Relaxed point defects in Mo5N9Ta (Cm)

Each is one defect in a periodic cell, named by the atoms that it adds and removes. Nearby atoms may have rearranged, and its site needn't be the most stable one. Unless it was free, the lattice is the bulk crystal's, which may come from another functional.

One N vacancy (Mo30N53Ta6), relaxed in r2SCAN:
89
Lattice="0 8.6074 0 -7.5009 -4.3037 0.0013 -15.0584 -17.2148 15.4298" pbc="T T T"
Mo -5.04 0 0.004
Mo -0.022 0 0
Mo -5.028 -2.827 0.096
Mo -2.509 -1.457 0.12
Mo -7.503 -1.439 0.127
Mo -7.503 1.439 0.127
Mo -2.509 1.457 0.12
Mo -5.028 2.827 0.096
N -6.677 -2.935 1.309
N -4.218 -1.389 1.313
N -6.613 0 1.346
N -1.604 0 1.342
N -4.218 1.389 1.313
N -6.677 2.935 1.309
N -1.769 2.955 1.323
N -1.769 5.652 1.323
Ta -7.479 -4.304 2.812
Ta -4.969 0 2.821
Ta -9.799 0 2.887
N -10.736 -7.198 4.01
N -8.258 -5.725 4.026
N -10.853 -4.304 4.02
N -5.854 -4.304 4.024
N -8.258 -2.882 4.026
N -10.736 -1.409 4.01
N -5.757 -1.424 4.025
N -5.757 1.424 4.025
N -8.302 0 4.051
Mo -11.663 -8.607 5.197
Mo -9.172 -4.304 5.206
Mo -6.641 0 5.227
Mo -11.614 -5.765 5.324
Mo -6.614 -5.761 5.332
Mo -11.614 -2.843 5.324
Mo -6.614 -2.846 5.332
Mo -9.111 -7.14 5.353
Mo -9.111 -1.467 5.353
N -13.241 -8.607 6.525
N -10.838 -7.25 6.514
N -13.327 -5.67 6.528
N -8.337 -5.659 6.522
N -10.751 -4.304 6.524
N -13.327 -2.938 6.528
N -8.337 -2.948 6.522
N -10.838 -1.357 6.514
N -8.24 0 6.54
Ta -11.664 -8.607 8.003
Ta -14.154 -4.304 8.011
Ta -9.164 -4.304 8.006
N -14.97 -11.489 9.218
N -12.472 -10.03 9.217
N -15.06 -8.607 9.231
N -10.06 -8.607 9.234
N -12.472 -7.185 9.217
N -14.97 -5.726 9.218
N -9.972 -5.726 9.216
N -12.557 -4.304 9.238
N -9.972 -2.882 9.216
Mo -15.872 -12.911 10.413
Mo -13.374 -8.607 10.415
Mo -10.873 -4.304 10.414
Mo -13.335 -11.457 10.528
Mo -15.833 -10.061 10.526
Mo -10.836 -10.062 10.525
Mo -15.833 -7.154 10.526
Mo -10.836 -7.153 10.525
Mo -13.335 -5.758 10.528
N -17.553 -15.857 11.726
N -15.052 -14.271 11.726
N -17.455 -12.911 11.738
N -12.458 -12.911 11.737
N -15.052 -11.551 11.726
N -17.553 -9.965 11.726
N -12.545 -9.967 11.725
N -14.957 -8.607 11.726
N -12.545 -7.248 11.725
Mo -18.377 -17.215 13.115
Mo -15.888 -12.911 13.11
Mo -13.354 -8.607 13.134
N -19.203 -18.645 14.232
N -19.203 -15.785 14.232
N -14.195 -15.772 14.228
N -14.195 -10.05 14.228
N -16.774 -17.215 14.275
N -16.698 -14.333 14.252
N -19.271 -12.911 14.302
N -14.273 -12.911 14.268
N -16.698 -11.489 14.252
Mo -17.606 -12.911 15.416
